Relaxed surfaces of Hf3TaC4 (Pm-3m)

Miller indices refer to the conventional cell with roughly a = 4.6 Å. A slab's termination, or an adsorbate's site, needn't be the most stable one. Unless it was free, the lattice is the bulk crystal's, which may come from another functional.

A (100) slab (12 C, 9 Hf and 3 Ta atoms), relaxed in r2SCAN with the first 8 atoms held:
24
Lattice="4.5891 0 0 0 4.5891 0 0 0 26.4728" pbc="T T F"
Ta 0 0 12.089
C 2.295 0 12.089
C 0 2.295 12.089
Hf 2.295 2.295 12.089
C 0 0 14.384
Hf 2.295 0 14.384
Hf 0 2.295 14.384
C 2.295 2.295 14.384
C 2.295 0 7.492
C 0 2.295 7.492
Hf 2.295 2.295 7.555
Ta 0 0 7.677
C 0 0 9.752
Hf 2.295 0 9.831
Hf 0 2.295 9.831
C 2.295 2.295 9.761
Ta 0 0 16.648
C 2.295 0 16.697
C 0 2.295 16.697
Hf 2.295 2.295 16.651
C 0 0 18.887
Hf 2.295 0 18.894
Hf 0 2.295 18.894
C 2.295 2.295 18.996

A (100) slab (8 C, 6 Hf and 2 Ta atoms), relaxed in RPBE with the first 8 atoms held:
16
Lattice="4.6257 0 0 0 4.6257 0 0 0 21.9386" pbc="T T F"
C 2.313 0 6.217
C 0 2.313 6.217
Hf 2.313 2.313 6.303
Ta 0 0 6.429
C 0 0 8.563
Hf 2.313 0 8.563
Hf 0 2.313 8.563
C 2.313 2.313 8.563
Ta 0 0 10.841
C 2.313 0 10.879
C 0 2.313 10.879
Hf 2.313 2.313 10.858
Hf 2.313 0 13.101
Hf 0 2.313 13.101
C 0 0 13.155
C 2.313 2.313 13.202

A (100) slab (8 C, 6 Hf and 2 Ta atoms), relaxed in RPBE with the first 8 atoms held:
16
Lattice="4.6257 0 0 0 4.6257 0 0 0 21.9386" pbc="T T F"
C 2.313 2.313 6.224
C 0 0 6.277
Hf 2.313 0 6.33
Hf 0 2.313 6.33
Ta 0 0 8.563
C 2.313 0 8.563
C 0 2.313 8.563
Hf 2.313 2.313 8.563
Hf 2.313 0 10.846
Hf 0 2.313 10.846
C 0 0 10.895
C 2.313 2.313 10.898
Ta 0 0 13.008
Hf 2.313 2.313 13.132
C 2.313 0 13.214
C 0 2.313 13.214

A (100) slab with N added as an adsorbate (16 C, 12 Hf, 1 N and 4 Ta atoms), relaxed in RPBE with the first 16 atoms held:
33
Lattice="4.6257 4.6257 0 -4.6257 4.6257 0 0 0 21.9386" pbc="T T F"
C 0 2.313 6.217
C -2.313 4.626 6.217
C 2.313 4.626 6.217
C 0 6.939 6.217
Hf -2.313 2.313 6.303
Hf 2.313 2.313 6.303
Ta 0 0 6.429
Ta 0 4.626 6.429
C 0 0 8.563
C -2.313 2.313 8.563
Hf 0 2.313 8.563
C 2.313 2.313 8.563
Hf -2.313 4.626 8.563
C 0 4.626 8.563
Hf 2.313 4.626 8.563
Hf 0 6.939 8.563
Hf 2.301 2.325 10.831
Ta 0.008 4.617 10.821
Ta -0.012 0.012 10.857
Hf -2.305 2.305 10.878
C 0.004 2.323 10.876
C -2.309 4.63 10.879
C 2.303 4.621 10.876
C -0.004 6.935 10.879
Hf 0.025 2.324 13.143
C -4.57 4.57 13.116
C 0.009 4.616 13.148
Hf 2.302 4.601 13.143
Hf -2.304 4.688 13.075
Hf -0.062 6.93 13.075
C -2.332 2.332 13.188
C -2.31 6.936 13.222
N -1.796 1.796 14.315

A (100) slab with N added as an adsorbate (16 C, 12 Hf, 1 N and 4 Ta atoms), relaxed in RPBE with the first 16 atoms held:
33
Lattice="4.6257 4.6257 0 -4.6257 4.6257 0 0 0 21.9386" pbc="T T F"
C 0 2.313 6.217
C -2.313 4.626 6.217
C 2.313 4.626 6.217
C 0 6.939 6.217
Hf -2.313 2.313 6.303
Hf 2.313 2.313 6.303
Ta 0 0 6.429
Ta 0 4.626 6.429
C 0 0 8.563
C -2.313 2.313 8.563
Hf 0 2.313 8.563
C 2.313 2.313 8.563
Hf -2.313 4.626 8.563
C 0 4.626 8.563
Hf 2.313 4.626 8.563
Hf 0 6.939 8.563
Ta 0 4.625 10.83
Ta 0 0 10.899
Hf -2.313 2.313 10.85
C 0 2.335 10.885
Hf 2.313 2.313 10.85
C -2.291 4.626 10.885
C 2.291 4.626 10.885
C 0 6.916 10.884
C 0 0 12.945
Hf 0 2.348 13.127
Hf -2.279 4.626 13.127
C 0 4.625 13.143
Hf 2.279 4.626 13.127
Hf 0 6.905 13.127
C -2.313 2.313 13.217
C 2.313 2.313 13.217
N 0 0.001 14.267

A (100) slab with N added as an adsorbate (16 C, 12 Hf, 1 N and 4 Ta atoms), relaxed in RPBE with the first 16 atoms held:
33
Lattice="4.6257 4.6257 0 -4.6257 4.6257 0 0 0 21.9386" pbc="T T F"
C -2.313 2.313 6.224
C 2.313 2.313 6.224
C 0 0 6.277
Hf 0 2.313 6.33
Hf -2.313 4.626 6.33
C 0 4.626 6.277
Hf 2.313 4.626 6.33
Hf 0 6.939 6.33
Ta 0 0 8.563
Hf -2.313 2.313 8.563
C 0 2.313 8.563
Hf 2.313 2.313 8.563
C -2.313 4.626 8.563
Ta 0 4.626 8.563
C 2.313 4.626 8.563
C 0 6.939 8.563
Hf 0.012 2.303 10.84
Hf 2.325 4.624 10.842
Hf -0.007 6.942 10.823
C -2.311 2.311 10.889
C 2.31 2.319 10.89
Hf -2.325 4.628 10.855
C 0.003 4.621 10.871
C 4.616 4.624 10.877
Ta -0.019 4.691 12.977
Hf 2.269 6.946 13.111
Ta -0.028 9.185 13.062
C -2.214 4.592 13.159
C 2.346 4.638 13.219
Hf -2.287 6.949 13.168
C 0.009 6.969 13.22
C -0.012 2.433 13.383
N 0.518 1.595 14.304
